Relaxed surfaces of Ba2Ru3O9 (I23)

Miller indices refer to the conventional cell with roughly a = 9.3 Å. A slab's termination, or an adsorbate's site, needn't be the most stable one. Unless it was free, the lattice is the bulk crystal's, which may come from another functional.

A (110) slab (16 Ba, 72 O and 24 Ru atoms), relaxed in r2SCAN with the first 50 atoms held:
112
Lattice="9.4044 0 0 0 13.2998 0 0 0 29.3082" pbc="T T F"
O 6.646 4.214 12.183
O 1.944 10.864 12.183
O 4.702 2.338 12.293
O 0 4.312 12.293
Ru 4.702 4.326 12.279
O 4.85 6.268 12.322
O 0 8.988 12.293
Ru 0 10.975 12.279
O 4.702 10.962 12.293
O 0.147 12.918 12.322
O 2.759 4.422 12.391
O 7.461 11.072 12.391
Ba 2.932 0 12.458
Ba 7.635 6.65 12.458
Ru 1.415 3.325 13.28
Ru 7.989 3.325 13.28
Ru 3.287 9.975 13.28
Ru 6.117 9.975 13.28
Ba 7.635 0 14.102
Ba 2.932 6.65 14.102
O 4.85 0.381 14.237
O 2.759 2.228 14.168
O 0.147 7.031 14.237
O 7.461 8.878 14.168
O 0 2.338 14.267
Ru 4.702 2.324 14.28
O 4.702 4.312 14.267
Ru 0 8.974 14.28
O 4.702 8.988 14.267
O 0 10.962 14.267
O 6.646 2.436 14.377
O 1.944 9.086 14.377
O 8 4.804 14.55
O 3.298 11.453 14.55
O 1.404 4.595 14.758
O 6.106 11.245 14.758
Ru 0 5.649 15.604
Ru 4.702 12.299 15.604
O 4.555 2.367 16.223
O 9.257 9.017 16.223
O 3.306 0 16.605
O 6.098 0 16.605
Ba 1.77 2.503 16.605
Ba 6.472 4.147 16.605
O 1.396 6.65 16.605
O 8.008 6.65 16.605
Ba 6.472 9.153 16.605
Ba 1.77 10.797 16.605
O 9.257 4.283 16.986
O 4.555 10.932 16.986
O 4.613 5.099 7.58
O 9.314 11.749 7.58
Ru 4.685 5.811 9.134
Ru 9.386 12.461 9.134
O 9.113 2.369 9.64
O 4.411 9.019 9.64
O 1.423 0.079 9.894
O 6.125 6.729 9.894
O 3.154 6.576 10.002
O 7.856 13.226 10.002
Ba 6.525 2.469 10.122
Ba 1.709 4.013 10.103
Ba 1.823 9.118 10.122
Ba 6.412 10.663 10.103
O 4.543 4.238 10.264
O 9.245 10.888 10.264
Ru 9.36 1.044 10.946
Ru 4.657 7.694 10.946
O 1.425 2.063 11.771
O 6.127 8.713 11.771
O 7.936 1.809 12.059
O 3.234 8.459 12.059
Ru 4.73 0.997 17.606
Ru 0.028 7.647 17.606
O 6.022 2.097 18.506
O 1.319 8.747 18.507
O 3.197 1.718 18.616
O 7.899 8.367 18.616
O 9.378 2.277 18.783
O 4.676 8.927 18.783
O 1.954 4.209 18.861
O 6.656 10.859 18.861
Ru 0.001 4.327 18.953
O 0.163 6.284 19.03
Ru 4.703 10.977 18.953
O 4.865 12.934 19.03
O 4.645 4.374 19.055
O 7.488 4.437 19.07
O 9.347 11.024 19.055
O 2.786 11.087 19.07
Ba 7.536 0.046 19.282
Ba 2.834 6.696 19.282
Ru 3.328 3.175 19.794
Ru 8.03 9.825 19.794
Ru 6.177 3.414 20.08
Ru 1.475 10.064 20.08
Ru 0.05 2.424 20.664
Ru 4.752 9.074 20.664
O 7.507 2.279 20.78
O 2.805 8.929 20.78
O 4.639 2.345 20.869
O 1.995 2.46 20.924
O 0.002 4.339 20.939
Ba 7.626 6.605 20.891
O 9.342 8.995 20.869
O 6.697 9.11 20.924
O 4.705 10.989 20.939
Ba 2.924 13.255 20.891
O 0.105 0.732 21.204
O 4.807 7.382 21.204
O 6.033 4.566 21.376
O 1.331 11.216 21.376

A (110) slab (16 Ba, 72 O and 24 Ru atoms), relaxed in r2SCAN with the first 48 atoms held:
112
Lattice="9.4044 0 0 0 13.2998 0 0 0 28.9268" pbc="T T F"
O 1.396 0 12.322
O 8.008 0 12.322
Ba 6.472 2.503 12.322
Ba 1.77 4.147 12.322
O 3.306 6.65 12.322
O 6.098 6.65 12.322
Ba 1.77 9.153 12.322
Ba 6.472 10.797 12.322
O 4.555 4.283 12.704
O 9.257 10.932 12.704
Ru 0 1.001 13.323
Ru 4.702 7.65 13.323
O 1.404 2.055 14.168
O 6.106 8.705 14.168
O 8 1.846 14.377
O 3.298 8.496 14.377
O 6.646 4.214 14.55
O 1.944 10.864 14.55
Ru 4.702 4.326 14.647
Ru 0 10.975 14.647
O 4.702 2.338 14.66
O 0 4.312 14.66
O 4.85 6.268 14.689
O 0 8.988 14.66
O 4.702 10.962 14.66
O 0.147 12.918 14.689
Ba 2.932 0 14.825
O 2.759 4.422 14.758
Ba 7.635 6.65 14.825
O 7.461 11.072 14.758
Ru 1.415 3.325 15.647
Ru 7.989 3.325 15.647
Ru 3.287 9.975 15.647
Ru 6.117 9.975 15.647
Ba 7.635 0 16.469
O 2.759 2.228 16.536
Ba 2.932 6.65 16.469
O 7.461 8.878 16.536
O 4.85 0.381 16.605
O 0 2.338 16.634
Ru 4.702 2.324 16.648
O 4.702 4.312 16.634
O 0.147 7.031 16.605
Ru 0 8.974 16.648
O 4.702 8.988 16.634
O 0 10.962 16.634
O 6.646 2.436 16.744
O 1.944 9.086 16.744
O 2.061 4.096 7.946
O 0.241 5.97 7.871
O 6.763 10.746 7.946
O 4.943 12.62 7.871
O 0.057 2.261 7.992
O 4.759 8.911 7.992
O 4.74 4.226 8.06
O 7.539 4.326 8.116
Ba 3.004 6.59 8.13
O 0.038 10.875 8.06
O 2.837 10.976 8.116
Ba 7.706 13.24 8.13
Ru 0.129 4.203 8.257
Ru 4.832 10.853 8.257
Ru 6.197 3.444 9.052
Ru 1.495 10.094 9.052
Ru 3.308 3.411 9.18
Ru 8.011 10.061 9.18
Ba 7.656 6.591 9.709
Ba 2.954 13.241 9.709
O 7.42 2.126 9.771
O 4.725 2.214 9.782
O 2.718 8.776 9.771
O 0.023 8.864 9.783
O 0.176 0.325 9.897
Ru 9.403 2.349 9.932
O 4.879 6.975 9.897
Ru 4.701 8.999 9.932
O 2 2.389 10.125
O 6.702 9.039 10.125
O 9.371 4.374 10.153
O 4.67 11.024 10.153
O 3.203 4.918 10.276
O 7.905 11.568 10.276
O 6.176 4.566 10.555
O 1.474 11.216 10.555
Ru 4.704 5.701 11.353
Ru 0.002 12.351 11.353
O 9.247 2.338 11.902
O 4.545 8.988 11.902
O 7.917 4.846 16.851
O 3.215 11.496 16.851
O 1.396 4.585 17.156
O 6.098 11.235 17.156
Ru 9.294 5.574 17.997
Ru 4.592 12.224 17.997
O 4.473 2.542 18.649
O 9.175 9.191 18.648
O 3.287 0.014 18.85
O 7.989 6.664 18.85
Ba 1.673 2.52 18.876
Ba 6.375 9.171 18.876
Ba 6.535 4.22 18.963
Ba 1.833 10.869 18.964
O 9.096 4.165 19.206
O 1.156 6.525 19.208
O 4.394 10.816 19.206
O 5.859 13.175 19.208
Ru 4.818 1.235 19.944
Ru 0.115 7.885 19.944
O 6.181 2.156 20.601
O 1.477 8.807 20.603
O 3.561 1.249 21.12
O 8.261 7.899 21.119

A (111) slab (16 Ba, 72 O and 24 Ru atoms, net moment 9.7 μB), relaxed in r2SCAN with the first 49 atoms held:
112
Lattice="13.2998 0 0 6.6499 11.518 0 0 0 26.0825" pbc="T T F"
O 6.65 1.14 11.195
O 4.312 5.189 11.195
O 8.988 5.189 11.195
Ru 10.975 5.181 11.205
Ru 16.625 6.914 11.205
Ru 12.299 10.94 11.205
O 12.918 5.326 11.255
O 15.528 8.524 11.255
O 11.453 9.185 11.255
Ba 2.503 1.445 11.41
Ba 10.797 1.445 11.41
Ba 6.65 8.628 11.41
O 13.3 2.699 12.297
Ru 14.3 4.417 12.286
Ru 9.975 8.443 12.286
O 8.988 10.168 12.297
Ru 15.624 10.176 12.286
O 17.612 10.168 12.297
O 15.355 6.052 12.406
O 10.864 6.712 12.406
O 13.681 10.272 12.406
O 4.595 0.081 12.707
O 10.932 3.939 12.707
O 4.422 7.498 12.707
Ba 13.3 7.679 12.753
O 9.086 0.301 13.33
O 2.367 3.499 13.33
O 8.496 7.718 13.33
Ru 12.299 3.262 13.92
O 13.3 4.979 13.909
O 10.962 9.028 13.909
O 15.638 9.028 13.909
Ru 17.625 9.021 13.92
Ru 9.975 10.754 13.92
O 2.228 0.846 13.97
O 11.453 1.506 13.97
O 6.268 9.166 13.97
Ba 6.65 0.949 14.125
Ba 4.147 5.284 14.125
Ba 9.153 5.284 14.125
Ru 9.975 0.764 15.001
Ru 2.324 2.497 15.001
O 4.312 2.49 15.012
O 8.988 2.49 15.012
O 6.65 6.539 15.012
Ru 7.65 8.256 15.001
O 13.681 2.593 15.121
O 8.705 9.891 15.121
O 17.513 10.552 15.121
O 3.966 0.22 7.339
O 11.126 3.324 7.339
O 4.858 7.973 7.339
O 15.605 4.058 7.979
O 9.011 7.492 7.979
O 15.283 11.486 7.979
O 6.447 1.58 8.412
O 8.707 4.793 8.412
O 4.795 5.144 8.412
Ru 4.658 1.259 8.529
Ru 9.88 3.405 8.529
Ru 5.411 6.854 8.529
Ba 13.245 4.701 8.74
Ba 15.906 9.12 8.74
Ba 10.748 9.215 8.74
Ru 7.796 0.541 9.46
Ru 3.22 4.496 9.46
Ru 8.934 6.481 9.46
O 8.895 2.226 9.622
O 4.13 2.702 9.622
O 10.896 6.277 9.574
O 15.716 6.297 9.574
O 6.925 6.591 9.622
O 13.288 10.462 9.574
O 4.21 0.062 9.976
O 11.141 3.615 9.976
O 4.599 7.841 9.976
Ba 6.65 3.839 10.138
O 15.058 3.808 10.574
O 9.069 8.091 10.574
O 15.773 11.137 10.574
Ba 0 0 15.497
O 11.246 3.962 15.475
O 17.545 7.759 15.475
O 11.108 11.315 15.475
O 15.699 4.263 15.969
O 9.142 7.309 15.969
O 15.058 11.465 15.969
O 10.868 1.322 16.616
O 2.361 1.445 16.616
O 6.721 8.751 16.616
Ru 4.274 1.28 16.782
O 6.299 1.473 16.824
Ru 10.054 3.062 16.782
O 8.874 4.718 16.824
O 4.776 5.326 16.824
Ru 5.621 7.176 16.782
Ba 13.203 4.412 16.98
Ba 16.177 9.228 16.98
Ba 10.519 9.396 16.98
Ru 7.78 0.649 17.607
Ru 3.322 4.455 17.607
Ru 8.848 6.413 17.607
O 8.686 2.2 18.024
O 4.212 2.895 18.024
O 7.051 6.423 18.024
Ba 6.65 3.839 18.054
O 4.24 0.114 18.154
O 11.081 3.615 18.154
O 4.629 7.789 18.154
O 15.309 4.962 18.609
O 9.943 7.297 18.609
O 14.648 10.777 18.609

A (100) slab (16 Ba, 72 O and 24 Ru atoms), relaxed in r2SCAN:
112
Lattice="9.4044 0 0 0 9.4044 0 0 0 35.7715" pbc="T T F"
Ba 6.326 2.928 8.132
O 9.178 3.186 8.112
O 4.4 1.536 8.887
Ba 1.865 1.811 9.162
O 1.868 4.542 9.354
O 4.707 4.674 9.432
O 7.45 4.756 9.407
Ru 9.339 4.455 9.456
O 6.097 2.772 10.676
Ru 3.24 4.791 10.734
O 3.32 6.697 10.654
O 5.975 9.394 10.658
Ru 4.635 1.47 10.765
Ru 6.104 4.773 10.836
O 9.378 5.916 10.812
O 3.289 9.375 10.787
O 0.029 3.246 10.883
O 6.065 6.674 10.934
O 3.208 2.808 11.006
Ru 4.71 7.997 10.976
O 4.658 4.741 12.16
O 1.935 4.901 12.226
O 7.439 4.544 12.261
Ru 9.398 4.729 12.324
Ba 7.582 1.763 12.63
Ba 1.71 7.673 12.567
O 4.834 1.372 12.735
O 4.507 7.936 12.831
O 0.155 3.295 13.601
O 9.238 6.119 13.591
Ba 2.934 2.96 13.74
Ba 6.478 6.465 13.819
Ru 4.69 0.036 14.148
O 9.394 0 14.104
O 2.749 0.153 14.117
O 6.632 9.255 14.123
O 8.002 1.948 15.393
O 1.39 7.467 15.389
Ru 1.391 0.005 15.524
Ru 8.006 0.006 15.532
O 4.699 1.436 15.514
O 1.403 4.707 15.545
O 7.996 4.711 15.55
O 4.697 7.989 15.531
Ru 0.001 3.298 15.565
Ru 0.001 6.116 15.582
O 1.395 1.946 15.675
O 8.002 7.468 15.691
O 9.4 0.011 16.948
O 6.633 0.153 16.922
O 2.762 9.272 16.917
Ru 4.699 9.402 16.916
Ba 6.479 2.942 17.313
Ba 2.93 6.476 17.31
O 9.259 3.292 17.494
O 0.151 6.117 17.491
O 4.551 1.415 18.281
O 4.847 7.995 18.278
Ba 1.772 1.774 18.461
Ba 7.627 7.644 18.459
O 4.707 4.713 18.824
O 7.473 4.856 18.85
O 1.94 4.57 18.855
Ru 0.003 4.7 18.855
O 6.105 2.766 20.08
O 3.307 6.648 20.097
O 3.299 0.005 20.226
O 6.11 0.009 20.222
Ru 4.701 1.414 20.189
O 0.005 3.287 20.241
Ru 3.311 4.708 20.248
Ru 6.1 4.708 20.239
Ru 4.701 8 20.206
O 0.003 6.138 20.257
O 3.312 2.765 20.382
O 6.104 6.65 20.378
O 7.475 4.553 21.648
Ru 0.011 4.738 21.623
O 4.712 4.702 21.667
O 1.953 4.856 21.654
Ba 7.629 1.763 21.952
Ba 1.768 7.663 22.031
O 4.868 1.417 22.18
O 4.547 7.998 22.17
O 0.195 3.234 22.94
O 9.272 6.075 23.036
Ba 6.524 6.466 23.141
Ba 2.992 2.971 23.205
Ru 4.709 0.027 23.447
O 2.767 0.199 23.546
O 6.667 9.247 23.51
O 0.044 0.039 23.611
O 8.041 1.972 24.837
Ru 9.396 3.295 24.795
O 1.494 7.51 24.765
Ru 8.003 0.071 24.935
O 4.673 7.948 24.888
Ru 1.462 0.09 25.038
O 4.728 1.214 24.959
O 1.413 4.673 24.985
Ru 0.067 6.173 25.007
O 1.382 1.996 25.117
O 8.131 4.692 25.114
O 8.01 7.475 25.095
Ru 4.768 9.158 26.315
O 9.399 9.376 26.339
O 6.656 0.054 26.364
O 2.834 9.245 26.417
Ba 2.837 6.514 26.609
O 0.302 6.239 26.884
Ba 7.78 7.631 27.639
O 4.928 7.889 27.659
